Relaxed structures: Ti3Ru4Al

In Ti3Ru4Al, every Al atom was replaced by Cu or Ir. Each began in the structure of Ti3Ru4Al, and the atoms and the lattice relaxed within its symmetry.

Ti3Ru4Al (R-3m), relaxed in r2SCAN (our DFT code):
{"group": "R-3m", "cell": {"a": 4.312, "c": 21.036}, "sites": [["Al", "3b", 0, 0, 0.5], ["Ru", "6c", 0, 0, 0.1234], ["Ru", "6c", 0, 0, 0.3745], ["Ti", "3a", 0, 0, 0], ["Ti", "6c", 0, 0, 0.2464]]}

Ti3Ru4Al (R-3m), relaxed in PBEsol (our DFT code):
{"group": "R-3m", "cell": {"a": 4.288, "c": 20.928}, "sites": [["Al", "3b", 0, 0, 0.5], ["Ru", "6c", 0, 0, 0.1233], ["Ru", "6c", 0, 0, 0.3743], ["Ti", "3a", 0, 0, 0], ["Ti", "6c", 0, 0, 0.2467]]}

Ti3Ru4Al (R-3m), relaxed in SCAN (VASP):
{"group": "R-3m", "cell": {"a": 4.29, "c": 20.941}, "sites": [["Al", "3b", 0, 0, 0.5], ["Ru", "6c", 0, 0, 0.1236], ["Ru", "6c", 0, 0, 0.3745], ["Ti", "3a", 0, 0, 0], ["Ti", "6c", 0, 0, 0.247]]}

Ti3Ru4Cu (R-3m), relaxed in PBEsol (our DFT code):
{"group": "R-3m", "cell": {"a": 4.272, "c": 20.78}, "sites": [["Cu", "3b", 0, 0, 0.5], ["Ru", "6c", 0, 0, 0.1216], ["Ru", "6c", 0, 0, 0.3747], ["Ti", "3a", 0, 0, 0], ["Ti", "6c", 0, 0, 0.2442]]}

Ti3Ru4Cu (R-3m), relaxed in SCAN (VASP):
{"group": "R-3m", "cell": {"a": 4.278, "c": 20.79}, "sites": [["Cu", "3b", 0, 0, 0.5], ["Ru", "6c", 0, 0, 0.1219], ["Ru", "6c", 0, 0, 0.3747], ["Ti", "3a", 0, 0, 0], ["Ti", "6c", 0, 0, 0.2449]]}

Ti3Ru4Ir (R-3m), unstable to distortion according to a learned potential, relaxed in PBEsol (our DFT code):
{"group": "R-3m", "cell": {"a": 4.271, "c": 21.4}, "sites": [["Ir", "3b", 0, 0, 0.5], ["Ru", "6c", 0, 0, 0.1148], ["Ru", "6c", 0, 0, 0.3743], ["Ti", "3a", 0, 0, 0], ["Ti", "6c", 0, 0, 0.2415]]}

Ti3Ru4Ir (R-3m), unstable to distortion according to a learned potential, relaxed in SCAN (VASP):
{"group": "R-3m", "cell": {"a": 4.266, "c": 21.387}, "sites": [["Ir", "3b", 0, 0, 0.5], ["Ru", "6c", 0, 0, 0.1155], ["Ru", "6c", 0, 0, 0.3746], ["Ti", "3a", 0, 0, 0], ["Ti", "6c", 0, 0, 0.2419]]}

Ti3Ru4Cu (R-3m), held on the lattice of Ti3Ru4Al, relaxed in r2SCAN (our DFT code):
{"group": "R-3m", "cell": {"a": 4.312, "c": 21.036}, "sites": [["Cu", "3b", 0, 0, 0.5], ["Ru", "6c", 0, 0, 0.1215], ["Ru", "6c", 0, 0, 0.3747], ["Ti", "3a", 0, 0, 0], ["Ti", "6c", 0, 0, 0.2441]]}

Ti3Ru4Cu (R-3m), held on the lattice of Ti3Ru4Al, relaxed in PBEsol (our DFT code):
{"group": "R-3m", "cell": {"a": 4.288, "c": 20.928}, "sites": [["Cu", "3b", 0, 0, 0.5], ["Ru", "6c", 0, 0, 0.1215], ["Ru", "6c", 0, 0, 0.3747], ["Ti", "3a", 0, 0, 0], ["Ti", "6c", 0, 0, 0.2441]]}

Ti3Ru4Cu (R-3m), held on the lattice of Ti3Ru4Al, relaxed in SCAN (VASP):
{"group": "R-3m", "cell": {"a": 4.29, "c": 20.939}, "sites": [["Cu", "3b", 0, 0, 0.5], ["Ru", "6c", 0, 0, 0.1217], ["Ru", "6c", 0, 0, 0.3747], ["Ti", "3a", 0, 0, 0], ["Ti", "6c", 0, 0, 0.2447]]}
